Relaxed structures: Rh3Nb on amorphous SiO2

The learned potential PET-MAD made the oxide and the electrode by melting and quenching. DFT then relaxed the atoms toward forces of 0.1 eV/Å.

A periodic stack of oxide and electrode (Nb21O68Rh61Si34), relaxed in r2SCAN:
184
Lattice="10.5 0 0 0 10.5 0 0 0 26.0211" pbc="T T T"
Si 5.571 1.892 0.012
O 5.174 0.314 0.09
O 4.219 2.745 0.136
Si 2.385 7.962 0.125
O 1.938 6.403 0.239
O 6.544 8.578 0.259
O 8.465 4.022 0.41
O 8.941 9.751 0.519
Si 5.089 9.261 0.554
Si 2.939 3.284 0.939
O 6.679 2.207 1.147
Si 7.884 8.715 1.158
O 1.939 8.924 1.339
O 8.67 7.292 1.384
Si 8.065 2.936 1.583
O 9.248 1.832 1.832
O 2.272 2.068 1.751
O 3.417 4.419 1.991
O 4.812 9.264 2.156
O 7.374 9.135 2.637
O 0.214 10.127 2.748
Si 8.924 6.84 2.904
Si 1.723 9.471 2.868
O 7.752 3.624 3.035
Si 9.94 1.023 3.086
Si 2.127 1.817 3.347
O 9.922 5.564 3.281
Si 5.913 9.507 3.304
O 2.582 0.245 3.483
Si 3.75 4.302 3.575
O 6.146 0.568 3.693
O 7.522 6.59 3.7
O 2.148 8.173 3.75
O 0.571 1.972 3.762
O 5.278 3.84 3.759
O 9.806 7.823 3.918
O 2.909 3.004 4.142
O 8.808 0.751 4.183
O 3.491 5.769 4.203
Si 6.756 3.656 4.327
O 5.492 8.747 4.65
Si 10.321 6.428 4.661
Si 7.331 0.814 4.779
Si 2.652 7.041 4.824
O 7.042 2.337 5.267
O 1.256 6.295 5.284
Si 7.598 6.276 5.306
O 6.978 4.805 5.44
O 9.177 6.137 5.8
O 7.241 10.121 5.885
O 3.359 7.716 6.071
O 6.919 7.392 6.214
Si 6.098 8.845 6.212
Rh 8.545 2.812 7.262
Rh 1.786 1.83 7.515
Rh 2.5 4.314 7.571
Rh 2.743 9.348 7.554
Rh 7.906 0.037 7.953
Rh 3.687 6.812 7.957
Rh 9.277 6.203 8.143
Nb 4.019 0.913 8.372
Rh 6.184 1.988 8.359
Rh 5.36 9.251 8.358
Nb 10.124 1.198 8.607
Rh 0.501 8.537 8.742
Nb 1.321 5.995 8.759
Rh 6.276 6.636 8.846
Rh 10.212 3.739 9.047
Rh 4.679 4.231 8.97
Nb 7.538 4.34 9.025
Nb 8.453 8.426 9.093
Rh 1.869 0.279 9.79
Nb 2.232 3.138 9.841
Nb 3.136 8.4 9.836
Rh 8.155 1.977 10.091
Rh 6.965 10.157 10.447
Rh 3.395 5.968 10.632
Rh 9.794 10.138 10.647
Nb 5.255 2.558 10.692
Rh 4.407 0.077 10.79
Rh 8.483 6.521 10.812
Rh 0.778 5.035 11.044
Rh 5.995 5.2 11.098
Nb 6.069 7.85 11.084
Rh 0.252 2.145 11.213
Nb 0.214 7.654 11.159
Rh 8.785 4.044 11.386
Rh 2.859 1.881 12.019
Rh 3.632 8.503 12.321
Nb 1.592 10.143 12.267
Rh 8.361 8.773 12.414
Nb 7.779 0.944 12.478
Rh 4.192 4.095 12.719
Rh 1.889 6.496 12.879
Rh 5.361 1.633 13.095
Nb 6.952 3.859 13.104
Rh 5.875 9.543 13.134
Rh 1.591 3.925 13.225
Rh 7.126 6.545 13.229
Rh 9.782 5.666 13.325
Rh 9.968 0.347 13.398
Nb 4.569 6.467 13.445
Rh 9.55 2.973 13.671
Rh 0.15 8.31 13.675
Rh 3.511 0.062 14.24
Rh 1.402 1.644 14.413
Rh 2.863 8.052 14.83
Rh 8.002 9.954 14.898
Nb 3.806 2.679 15.031
Rh 7.115 2.22 15.136
Rh 5.844 4.857 15.066
Rh 8.705 7.355 15.132
Rh 3.109 5.111 15.172
Rh 5.949 7.83 15.21
Nb 0.804 6.444 15.478
Rh 0.644 3.843 15.631
Nb 8.569 4.72 15.663
Nb 1.078 9.831 15.67
Nb 5.662 10.439 15.7
Nb 9.523 1.587 15.94
Nb 4.002 7.143 16.843
Rh 2.182 2.036 16.868
Rh 3.306 10.148 16.878
Rh 4.997 1.939 17.049
Rh 6.952 6.238 17.078
Rh 8.236 8.645 17.223
Rh 7.715 0.752 17.436
Rh 6.952 3.636 17.358
Rh 4.536 4.809 17.426
Rh 1.847 5.216 17.447
Rh 9.611 6.435 17.4
Rh 1.491 7.952 17.39
Rh 9.49 3.42 17.633
Rh 5.67 8.835 17.635
Rh 10.29 10.251 17.601
O 3.353 10.243 19.861
O 3.429 2.592 20.002
O 4.739 5.066 19.968
O 7.959 0.915 20.074
O 5.079 7.837 20.132
O 10.062 9.671 20.284
O 5.929 2.798 20.517
Si 4.59 9.372 20.527
O 5.698 0.079 20.59
Si 3.023 1.16 20.653
Si 4.521 3.597 20.688
O 1.417 1.149 20.823
Si 6.612 1.396 20.882
Si 5.026 6.392 20.931
Si 8.702 10.294 21.001
Si 0.479 10.491 21.414
O 7.641 9.284 21.704
O 6.344 5.968 21.84
O 3.755 6.43 21.953
O 9.632 0.59 22.124
O 3.807 1.142 22.105
O 4.096 9.098 22.06
O 4.038 3.898 22.218
O 7.194 1.615 22.39
O 1.269 9.561 22.456
Si 3.734 5.257 23.086
Si 4.207 10.366 23.058
Si 7.02 9.184 23.231
Si 6.414 6.186 23.493
O 5.777 10.243 23.542
O 6.34 7.786 23.559
O 8.534 3.482 23.79
Si 7.591 2.169 23.856
O 2.327 5.277 23.867
Si 1.537 9.744 24.046
O 5.031 5.516 24.059
O 8.376 9.296 24.098
O 3.032 10.408 24.191
O 7.692 5.742 24.4
O 6.176 2.391 24.612
O 0.278 0.007 24.732
O 8.437 1.216 24.848
O 1.621 8.318 24.76
Si 8.782 4.625 24.93
O 10.318 5.208 24.924
Si 9.193 10.322 25.043
Si 1.43 5.224 25.236
O 3.973 8.288 25.918
O 1.814 3.836 25.954

A periodic stack of oxide and electrode (Nb21O68Rh61Si34), relaxed in r2SCAN:
184
Lattice="10.5 0 0 0 10.5 0 0 0 27.1428" pbc="T T T"
O 3.887 0.307 0.07
O 2.845 3.904 0.658
O 5.513 8.881 0.885
Si 6.897 8.079 1.037
O 10.217 7.78 1.131
Si 0.732 6.531 1.288
Si 4.471 10.024 1.338
O 8.055 9.148 1.354
O 10.436 5.136 1.544
O 1.864 1.645 1.866
O 10.287 10.359 1.868
Si 9.51 8.948 2.027
O 3.209 9.201 1.952
Si 2.62 3.094 2.072
O 6.774 6.967 2.239
O 5.208 0.636 2.255
O 10.037 2.53 2.534
O 1.698 7.032 2.508
Si 0.457 1.162 2.563
O 4.01 2.854 2.845
Si 0.038 4.074 2.779
O 4.231 6.875 2.85
Si 2.981 7.915 2.914
O 1.645 3.956 3.05
Si 5.686 7.284 3.397
Si 4.835 1.612 3.496
O 9.281 8.463 3.563
O 5.781 8.92 3.732
O 9.697 4.798 3.907
O 0.728 0.631 4.072
O 6.085 2.247 4.303
O 2.93 8.565 4.398
O 3.904 0.69 4.463
O 5.919 6.944 4.995
O 7.46 4.46 5.215
Si 9.067 8.305 5.177
Si 3.464 9.849 5.244
Si 8.987 5.062 5.326
Si 6.07 8.576 5.331
Si 6.957 2.907 5.521
Si 0.645 0.137 5.61
O 9.1 6.701 5.555
O 8.337 2.052 5.713
O 7.606 8.885 5.707
O 10.185 9.322 5.808
O 4.826 9.354 6.125
O 2.158 10.249 6.118
O 9.794 4.115 6.387
O 0.233 1.469 6.459
Si 9.45 2.506 6.875
O 6.144 2.863 6.924
Rh 4.325 2.234 8.278
Rh 1.516 1.62 8.369
Rh 6.911 5.501 8.356
Rh 4.154 5.548 8.663
Rh 1.512 6.379 8.675
Nb 4.353 10.224 8.721
Nb 6.866 3.067 8.842
Rh 9.605 5.235 8.81
Rh 9.3 2.507 9.156
Rh 10.302 8.44 9.271
Rh 2.379 8.887 9.263
Nb 1.23 3.786 9.521
Rh 5.168 7.886 9.483
Rh 8.401 10.385 9.539
Rh 7.853 7.504 9.898
Rh 5.84 1.076 10.18
Nb 0.533 0.261 10.282
Rh 3.558 3.741 10.342
Rh 3.068 1.215 10.385
Nb 6.002 5.524 10.581
Nb 3.024 6.731 10.627
Nb 10.421 6.39 10.81
Rh 8.42 4.42 11.072
Nb 6.513 9.431 11.146
Rh 3.863 9.36 11.423
Nb 8.313 1.591 11.507
Rh 6.009 3.215 11.541
Rh 0.274 2.495 11.566
Rh 1.248 8.504 11.744
Rh 9.193 8.994 11.652
Rh 1.626 4.753 12.015
Rh 5.457 7.382 12.398
Rh 4.22 5.102 12.502
Nb 8.012 7.014 12.589
Rh 2.228 0.489 12.739
Rh 3.424 2.761 12.79
Rh 5.226 0.832 12.861
Rh 10.188 0.4 13.153
Nb 9.538 4.139 13.325
Rh 2.911 7.255 13.268
Rh 7.59 10.244 13.318
Rh 6.777 4.916 13.376
Rh 0.38 6.612 13.51
Rh 7.363 2.268 13.774
Rh 1.177 2.721 14.117
Nb 4.299 9.327 14.18
Rh 9.318 8.62 14.403
Rh 1.393 9.023 14.373
Nb 5.16 3.272 14.747
Nb 2.365 5.059 14.721
Rh 4.851 6.108 14.734
Rh 6.642 8.219 14.697
Rh 3.384 1.311 14.937
Rh 8.584 6.126 14.908
Rh 5.974 0.601 15.477
Rh 9.486 1.976 15.515
Rh 0.037 4.629 15.653
Nb 1.02 0.552 15.767
Rh 7.623 3.768 15.875
Rh 3.163 7.655 15.937
Nb 8.22 10.287 16.049
Nb 0.406 7.411 16.336
Nb 6.542 5.967 16.53
Rh 2.134 3.18 16.659
Rh 8.297 7.823 16.88
Rh 3.822 10.187 16.918
Rh 4.079 4.889 17.04
Rh 4.585 2.297 17.23
Rh 5.711 8.531 17.238
Rh 1.647 5.765 17.598
Rh 7.444 1.742 17.691
Nb 10.283 3.164 17.753
Rh 9.105 5.302 17.808
Rh 9.908 0.513 17.902
Rh 1.929 0.906 17.989
Rh 1.978 8.682 18.011
Rh 6.418 4.099 18.105
Nb 4.027 7.086 18.232
Nb 5.643 0.359 18.526
Rh 7.805 9.643 18.57
Rh 10.066 7.835 18.65
Rh 6.779 6.78 18.885
O 0.349 3.147 19.886
O 2.725 2.047 20.54
O 5.172 0.803 20.716
Si 1.136 1.991 20.843
O 6.392 5.619 20.95
O 0.55 0.506 21.053
O 0.269 8.201 21.127
Si 4.155 2.085 21.24
Si 10.478 4.082 21.244
O 4.873 3.504 21.321
O 8.869 4.101 21.334
O 0.548 5.562 21.593
Si 7.817 5.257 21.748
O 8.667 6.615 21.895
Si 0.43 9.648 21.916
Si 10.267 6.919 22.019
O 0.796 2.977 22.136
Si 5.516 4.763 22.101
Si 5.128 0.172 22.297
O 4.392 9.246 22.437
O 4.094 1.388 22.722
O 1.776 9.522 22.815
O 9.573 9.674 22.836
O 6.912 4.56 22.96
O 4.377 5.424 23.006
O 6.496 0.277 23.137
Si 3.141 9.014 23.495
O 10.45 7.381 23.594
O 3.076 7.461 23.922
Si 9.467 8.606 24.087
O 0.142 1.571 24.311
O 8.037 7.89 24.328
Si 4.101 6.283 24.369
Si 6.596 0.413 24.78
O 5.515 6.968 24.791
O 3.476 9.885 24.799
O 8.067 0.984 25.187
O 5.308 1.282 25.266
Si 6.747 7.88 25.31
O 9.869 9.578 25.341
Si 9.676 0.716 25.363
O 6.342 9.445 25.406
O 2.598 1.739 25.495
O 3.444 5.317 25.503
Si 1.053 2.217 25.555
Si 3.82 0.701 25.674
O 1.188 3.828 25.774
Si 2.278 4.798 26.544
O 10.498 1.445 26.618
O 7.169 7.334 26.77
O 1.603 6.181 27.095

A periodic stack of oxide and electrode (Nb21O68Rh61Si34), relaxed in r2SCAN:
184
Lattice="10.5 0 0 0 10.5 0 0 0 27.4894" pbc="T T T"
Si 2.366 5.535 0.05
O 0.08 2.259 0.331
Si 1.14 9.76 0.33
O 0.806 5.711 0.497
Si 10.298 6.992 0.534
O 0.657 8.315 0.812
O 3.196 4.727 1.208
O 5.616 8.475 1.24
Si 3.283 3.1 1.378
O 1.172 0.244 1.61
O 9.175 6.956 1.681
Si 0.625 1.767 1.789
O 4.529 2.448 2.158
O 1.918 2.667 2.153
O 6.301 0.357 2.31
Si 6.114 9.237 2.581
O 9.931 1.836 2.889
Si 5.62 1.655 3.039
O 7.527 8.557 3.072
Si 8.717 7.43 3.155
O 6.609 2.835 3.567
O 4.879 9.087 3.651
O 8.167 6.062 3.826
O 10.015 7.849 4.052
O 5 1.024 4.402
Si 9.732 2.306 4.444
O 9.815 3.936 4.395
O 3.778 4.8 4.526
Si 4.256 10.124 4.749
O 2.666 0.005 4.752
Si 8.868 5.133 4.94
O 1.597 6.377 5.053
O 0.47 1.616 5.203
O 8.281 1.99 5.219
Si 6.954 3.03 5.152
Si 0.255 7.279 5.422
Si 3.074 5.933 5.522
Si 1.943 1.153 5.697
O 2.927 2.458 5.668
Si 3.966 3.672 5.743
O 7.597 4.436 5.664
O 5.497 3.128 5.924
O 3.868 7.279 5.872
O 9.728 6.064 5.954
O 4.665 9.602 6.244
O 0.48 8.414 6.479
O 3.325 4.833 6.795
O 1.784 0.611 7.185
Si 4.374 8.185 7.167
Rh 7.991 8.493 7.809
Rh 7.798 0.92 8.048
Rh 7.853 5.453 8.037
Rh 4.778 0.314 8.19
Rh 0.081 5.422 8.46
Rh 5.819 7.027 8.506
Rh 0.247 8.596 8.501
Rh 10.145 1.871 8.932
Rh 3.284 5.365 8.983
Nb 1.992 0.228 9.09
Rh 3.571 2.622 9.066
Rh 3.595 8.525 9.382
Nb 6.291 1.936 9.469
Nb 6.312 9.356 9.456
Rh 5.896 4.5 9.578
Nb 1.29 3.551 9.69
Nb 8.788 7.171 9.674
Nb 8.648 4.041 9.835
Nb 1.599 6.992 9.822
Rh 8.872 9.991 9.969
Rh 3.999 0.616 10.749
Nb 4.745 6.536 10.914
Rh 0.696 0.585 11.098
Rh 8.976 2.033 11.324
Rh 10.322 5.602 11.274
Nb 3.904 3.21 11.441
Rh 0.024 8.401 11.368
Rh 6.737 0.452 11.475
Rh 7.397 5.607 11.571
Rh 7.486 8.242 11.608
Rh 2.568 5.483 11.732
Rh 6.463 3.112 11.781
Rh 4.96 8.886 11.933
Nb 2.41 9.208 11.942
Rh 0.936 3.143 11.956
Nb 8.966 10.058 12.756
Rh 2.325 1.119 13.039
Nb 8.686 4.002 13.088
Rh 4.978 5.018 13.066
Rh 9.115 6.814 13.315
Rh 4.971 1.57 13.392
Rh 1.294 7.119 13.41
Rh 7.668 1.621 13.703
Rh 6.506 7.118 13.8
Rh 10.37 1.746 13.896
Rh 2.805 3.646 13.88
Nb 3.774 7.265 13.853
Rh 0.616 9.598 13.925
Rh 6.439 9.799 13.933
Rh 0.349 4.741 14.022
Rh 3.79 9.769 14.22
Rh 6.45 3.709 14.709
Rh 8.431 8.587 15.127
Rh 2.424 5.712 15.483
Nb 8.058 5.89 15.6
Rh 1.67 0.693 15.689
Nb 3.911 2.213 15.662
Rh 9.009 3.301 15.724
Rh 5.043 5.81 15.665
Nb 8.967 0.657 15.805
Rh 6.245 1.113 15.839
Rh 0.02 6.754 15.761
Rh 2.265 8.41 15.929
Nb 5.852 8.412 16.048
Nb 1.081 3.35 16.059
Rh 10.34 9.397 16.849
Rh 4.086 10.263 16.759
Nb 6.31 3.877 17.229
Rh 3.668 4.212 17.429
Rh 7.543 9.726 17.44
Rh 10.39 1.711 17.633
Nb 3.427 6.781 17.581
Rh 8.768 7.402 17.559
Rh 7.783 1.907 17.816
Rh 8.721 4.75 17.825
Rh 0.901 4.892 17.823
Rh 2.423 1.918 17.924
Rh 6.456 6.312 17.875
Rh 5.037 1.948 18.052
Nb 2.092 9.823 18.078
Rh 1.066 7.543 18.236
Rh 4.963 8.46 18.447
O 7.445 1.575 20.237
O 9.806 2.602 20.766
O 9.895 10.421 20.796
Si 8.945 1.242 20.957
O 10.419 7.676 21.083
O 0.489 4.995 21.373
O 5.539 0.238 21.527
Si 6.658 1.407 21.719
Si 10.125 9.133 21.797
Si 10.278 3.623 21.917
Si 0.487 6.477 22.059
O 8.14 1.097 22.394
O 1.965 6.969 22.541
O 8.715 8.961 22.545
O 3.607 9.07 22.558
O 5.976 2.471 22.766
O 0.929 9.352 22.782
Si 4.892 9.998 22.844
O 0.755 2.744 22.881
O 9.022 4.09 22.869
Si 2.243 8.44 23.195
O 10.034 6.404 23.387
O 6.158 9.179 23.427
Si 7.734 9.08 23.803
O 4.43 0.679 23.867
Si 9.443 5.068 24.115
Si 5.307 2.018 24.203
Si 0.648 2.83 24.497
O 7.867 7.729 24.623
O 2.441 8.286 24.8
O 8.176 10.288 24.769
O 4.447 3.192 24.896
O 0.198 4.351 24.859
O 2.041 2.376 25.131
O 10.043 1.873 25.159
O 8.261 5.331 25.188
O 6.373 1.586 25.329
Si 3.179 3.2 25.905
Si 8.112 6.802 25.885
Si 7.352 0.487 25.967
O 4.73 8.381 26.139
O 2.636 4.694 26.175
Si 3.134 8.309 26.271
O 9.525 7.101 26.608
Si 9.911 1.329 26.669
O 0.092 10.363 26.746
O 6.693 9.808 26.827
O 6.89 7.075 26.912
O 8.338 1.248 26.981
O 2.58 9.589 27.099
O 2.889 7.007 27.19
Si 5.982 8.41 27.157
O 3.422 2.503 27.349

A periodic stack of oxide and electrode (Nb21O68Rh61Si34), relaxed in r2SCAN:
184
Lattice="10.5 0 0 0 10.5 0 0 0 26.5687" pbc="T T T"
Si 7.596 4.054 0.108
O 3.733 8.783 0.096
O 6.304 5.01 0.239
O 0.224 2.716 0.612
Si 4.815 5.421 0.704
O 8.91 4.698 0.788
O 8.611 9.024 0.791
O 7.343 2.652 0.872
O 2.784 2.194 1.027
O 0.939 5.195 1.206
Si 10.276 4.076 1.376
O 4.797 6.829 1.518
Si 3.706 8.03 1.553
O 4.214 4.287 1.673
O 2.235 7.422 1.806
O 5.175 1.833 1.998
Si 3.856 2.769 2.089
Si 1.032 6.46 2.221
O 10.121 7.261 2.154
Si 9.389 8.699 2.162
Si 6.694 2.285 2.298
O 0.041 9.777 2.488
O 3.999 9.072 2.74
O 7.61 1.17 3.039
O 10.12 3.814 2.978
O 6.626 3.583 3.309
O 8.26 8.86 3.315
O 1.295 1.276 3.469
O 3.326 2.795 3.617
O 7.68 6.326 3.622
O 1.22 5.787 3.699
Si 0.454 10.47 3.884
Si 7.387 7.849 4.192
Si 4.579 9.279 4.238
Si 0.344 4.525 4.258
O 4.973 0.341 4.396
O 5.872 8.302 4.362
Si 2.151 2.152 4.532
Si 8.23 1.122 4.556
O 9.648 0.46 4.686
Si 6.871 3.461 4.911
O 1.213 9.533 4.941
O 8.278 2.663 5.093
O 1.242 3.429 5.052
Si 8.253 5.89 5.115
O 9.689 5.183 5.21
O 3.587 9.027 5.476
O 7.215 0.367 5.56
O 5.694 2.588 5.578
Si 5.694 0.957 5.708
O 2.583 1.122 5.715
O 7.064 4.891 5.656
O 8.09 7.441 5.66
Si 2.341 9.952 6.118
O 5.142 0.557 7.145
Rh 6.821 5.523 7.937
Rh 9.81 8.973 7.938
Rh 0.131 1.084 8.408
Rh 9.54 5.072 8.425
Rh 6.359 8.532 8.408
Rh 1.832 9.388 8.362
Rh 8.006 2.684 8.476
Rh 1.29 3.522 8.589
Nb 1.023 6.855 8.795
Rh 3.684 7.594 8.761
Nb 5.978 0.836 8.905
Nb 8.394 7.312 8.891
Rh 3.02 1.271 9.048
Rh 5.169 3.384 9.069
Rh 8.261 0.072 9.4
Nb 9.933 2.772 10.129
Nb 7.356 4.549 10.093
Rh 3.323 5.542 10.208
Rh 5.787 6.526 10.253
Rh 4.828 9.549 10.321
Nb 1.215 0.329 10.532
Rh 0.056 8.511 10.48
Rh 0.635 5.168 10.627
Nb 2.558 3.177 10.673
Rh 7.365 8.635 10.955
Rh 4.72 1.576 11.057
Rh 7.278 2.146 11.07
Nb 2.701 8.158 11.068
Rh 8.852 6.431 11.391
Rh 5.185 4.147 11.566
Rh 9.081 0.243 11.897
Rh 9.004 3.945 12.219
Nb 6.366 10.403 12.345
Rh 3.176 10.493 12.285
Rh 0.586 1.982 12.419
Rh 5.09 7.862 12.442
Rh 0.827 7.039 12.557
Nb 3.357 5.688 12.793
Nb 6.699 5.744 12.92
Nb 9.003 8.423 13.013
Rh 3.186 2.84 13.104
Rh 0.72 9.738 13.1
Rh 1.011 4.561 13.177
Rh 7.815 2.074 13.631
Rh 5.143 1.405 13.925
Rh 2.838 8.297 13.963
Rh 5.291 3.981 14.243
Rh 9.291 5.932 14.174
Rh 5.164 9.328 14.606
Rh 7.793 10.091 14.57
Rh 7.174 7.524 14.693
Nb 2.666 0.52 14.775
Rh 10.001 0.856 14.803
Rh 4.784 6.588 14.807
Rh 1.351 2.753 14.906
Nb 9.443 3.507 14.955
Rh 2.937 4.678 15.217
Nb 1.195 6.707 15.173
Rh 7.13 5.086 15.794
Rh 9.441 8.159 15.844
Nb 6.681 2.341 15.883
Rh 1.161 9.462 16.06
Rh 4.751 0.636 16.457
Nb 3.578 8.524 16.7
Rh 0.771 4.511 16.828
Nb 6.751 9.102 16.793
Rh 2.95 2.55 16.884
Rh 4.978 4.405 16.939
Nb 9.014 5.849 17.025
Nb 0.581 1.683 17.062
Rh 8.842 2.957 17.322
Rh 3.018 6.182 17.274
Rh 9.324 10.405 17.265
Rh 5.638 6.998 17.501
Rh 0.619 7.179 17.698
Rh 2.575 0.22 18.039
Rh 7.076 0.868 17.952
Rh 8.422 7.886 18.293
Rh 4.961 2.248 18.41
Rh 5.069 9.592 18.568
Nb 0.549 9.444 18.795
O 5.876 4.224 18.894
Rh 2.708 8.208 19.041
Si 3.733 2.817 20.222
O 2.564 4.049 20.419
Si 6.292 4.08 20.427
O 7.745 3.276 20.47
O 10.49 3.038 20.611
O 2.575 1.739 20.864
O 0.037 9.28 20.996
O 9.011 1.028 21.226
Si 9.019 2.669 21.233
Si 1.54 3.003 21.151
O 5.047 3.292 21.174
O 6.551 5.521 21.194
O 8.705 7.103 21.242
Si 9.783 8.067 21.945
Si 7.456 6.449 22.134
Si 9.856 10.472 22.058
O 1.381 3.08 22.752
O 8.874 3.088 22.781
O 6.712 7.71 22.849
O 9.013 9.272 22.765
O 0.277 7.295 22.953
O 0.352 0.608 23.152
O 8.146 5.59 23.307
O 2.49 5.187 23.65
Si 8.836 4.253 23.889
Si 1.389 4.055 24.004
Si 6.411 8.535 24.214
O 5.059 9.503 24.2
O 10.371 4.573 24.285
O 3.439 7.52 24.272
Si 0.511 7.681 24.546
O 1.263 9.118 24.561
Si 0.638 0.094 24.692
Si 2.837 6.163 24.877
O 7.532 9.418 24.921
O 7.95 3.751 25.131
Si 4.372 8.42 25.227
O 9.58 7.837 25.266
O 1.965 3.463 25.384
O 1.368 6.634 25.412
O 5.78 7.553 25.377
O 9.75 0.004 25.503
O 1.605 0.993 25.581
Si 8.851 9.194 25.785
O 3.802 5.569 26.009
Si 1.644 2.333 26.483

A periodic stack of oxide and electrode (Nb21O68Rh61Si34), relaxed in r2SCAN:
184
Lattice="10.5 0 0 0 10.5 0 0 0 27.4117" pbc="T T T"
O 1.748 1.716 0.198
Si 1.082 6.001 0.214
Si 0.788 3.035 0.394
O 7.76 9.55 0.631
O 4.977 7.995 0.665
O 1.283 4.505 0.83
O 1.26 9.671 0.805
Si 5.831 5.069 1.327
O 0.768 7.118 1.356
O 10.181 2.67 1.539
O 7.073 6.185 1.465
O 4.408 5.741 1.722
Si 1.419 8.5 1.931
Si 4.384 7.363 2.028
Si 7.785 9.864 2.188
O 2.949 8.074 2.303
O 6.328 0.102 2.384
O 9.188 0.139 2.497
O 9.164 4.875 2.546
O 6.484 4.161 2.551
Si 7.647 5.327 2.751
Si 9.916 3.502 2.9
O 7.754 8.619 3.233
O 5.328 7.579 3.33
O 0.674 9.114 3.264
Si 10.399 0.018 3.593
O 1.042 1.215 3.682
O 0.821 3.808 3.653
Si 5.672 0.482 3.79
O 4.385 1.456 3.807
O 8.999 2.677 3.965
O 7.481 6.169 4.106
Si 6.777 7.634 4.081
O 6.881 1.26 4.547
Si 1.292 2.586 4.608
O 5.233 9.8 4.817
O 9.595 0.26 5.025
O 2.771 2.947 5.127
Si 3.856 1.766 5.331
Si 9.316 1.856 5.342
O 6.719 8.008 5.672
O 0.24 2.455 5.864
O 3.014 0.553 5.968
Si 6.662 1.455 6.132
O 5.185 2.139 6.269
Si 5.631 9.119 6.303
O 8.142 2.11 6.483
O 6.713 10.446 6.798
Nb 2.523 9.987 7.514
Rh 0.492 8.677 7.745
Rh 8.237 7.803 7.947
Rh 4.106 8.304 7.873
Nb 8.013 10.35 8.612
Rh 2.027 6.593 8.655
Rh 8.987 2.253 8.9
Rh 6.066 4.151 8.938
Rh 8.774 4.977 8.904
Rh 1.708 3.759 9.23
Rh 2.112 1.104 9.274
Nb 6.668 6.505 9.326
Rh 5.882 9.227 9.497
Rh 10.337 10.399 9.564
Rh 6.478 1.563 9.68
Rh 4.101 2.574 9.733
Nb 3.659 5.08 9.708
Nb 10.192 6.98 9.682
Rh 2.172 8.926 10.051
Rh 4.285 7.359 10.485
Rh 8.345 8.642 10.474
Nb 4.12 0.099 10.685
Rh 0.087 2.296 10.905
Nb 7.933 3.343 10.911
Rh 0.071 4.827 10.993
Rh 8.182 5.938 11.35
Rh 1.955 6.573 11.366
Rh 5.696 5.003 11.489
Rh 1.599 0.362 11.773
Rh 0.205 8.546 11.809
Rh 6.683 10.465 11.75
Nb 9.253 0.434 11.915
Nb 2.692 2.987 11.891
Nb 6.143 7.969 12.032
Rh 5.304 2.311 12.189
Rh 3.503 8.934 12.618
Nb 3.893 5.93 12.993
Rh 8.409 8.735 13.108
Rh 9.198 3.91 13.15
Nb 9.926 6.496 13.197
Rh 1.402 4.699 13.288
Rh 7.5 1.583 13.594
Rh 0.578 2.069 13.593
Rh 3.35 1.017 13.663
Rh 7.163 6.362 13.747
Nb 6.7 3.923 13.792
Rh 1.738 7.358 13.923
Nb 1.224 9.922 14.122
Nb 5.566 10.241 14.122
Rh 3.716 3.692 14.19
Rh 5.094 7.688 14.53
Rh 9.306 0.165 14.584
Rh 9.918 8.219 15.208
Rh 5.425 2.059 15.286
Rh 7.42 8.882 15.441
Rh 9.165 2.704 15.498
Rh 3.163 9.104 15.451
Rh 3.159 5.964 15.64
Nb 1.427 3.43 15.666
Rh 5.588 5.182 15.668
Rh 8.452 5.33 15.711
Rh 0.467 5.746 15.687
Rh 0.614 1.047 16.118
Nb 3.274 1.071 16.397
Nb 7.443 0.84 16.577
Rh 7.071 3.393 16.931
Rh 5.315 9.712 16.888
Rh 3.704 3.769 16.994
Rh 1.531 7.673 16.987
Nb 6.361 7.159 17.09
Nb 9.519 7.275 17.525
Rh 10.194 4.069 17.685
Rh 0.012 9.617 17.749
Rh 4.004 7.368 17.755
Rh 5.213 1.749 17.915
Rh 9.26 1.51 17.968
Nb 2.009 5.457 18.001
Rh 7.896 9.18 18.038
Rh 2.671 9.792 17.958
Rh 1.806 2.159 18.119
Rh 8.026 5.508 18.267
Rh 5.468 5.145 18.393
Si 0.227 4.038 19.896
O 7.065 4.902 19.968
O 1.355 5.498 20.108
O 1.182 2.743 20.439
O 9.497 4.116 20.977
Si 7.986 4.733 21.263
O 2.287 0.342 21.455
Si 1.787 6.358 21.508
O 2.305 7.951 21.471
Si 1.364 1.712 21.707
O 9.43 8.537 21.788
O 10.383 0.972 21.897
O 8.271 6.192 21.912
O 2.866 5.313 22.135
O 7.182 3.785 22.312
O 0.41 6.372 22.318
Si 2.193 9.408 22.29
Si 9.461 7.065 22.538
Si 9.879 9.985 22.454
O 2.053 2.758 22.832
O 4.592 3.446 23.049
O 0.775 9.459 23.117
Si 3.077 4.044 23.158
O 8.505 10.309 23.219
Si 6.169 3.205 23.42
O 3.245 9.557 23.514
O 6.541 1.616 23.634
O 9.286 6.989 24.141
Si 7.849 0.866 24.231
O 9.018 1.954 24.571
O 2.866 4.825 24.61
O 6.434 3.932 24.826
O 2.301 7.556 24.787
Si 2.753 9.133 25.011
Si 3.054 6.236 25.419
O 7.59 0.058 25.613
O 4.617 6.633 25.657
Si 9.175 6.704 25.723
O 1.688 10.165 25.704
O 8.013 5.607 26.044
O 6.522 8.29 26.018
O 4.028 9.174 25.995
Si 9.37 2.185 26.13
Si 7.156 4.239 26.221
O 0.086 3.227 26.347
O 9.026 8.219 26.297
O 10.489 6.098 26.447
Si 5.028 7.994 26.464
Si 7.759 9.198 26.49
O 8.049 2.953 26.73
O 9.998 0.773 26.761
O 2.519 6.224 26.941
Si 1.062 0.306 27.071
O 5.93 4.403 27.288
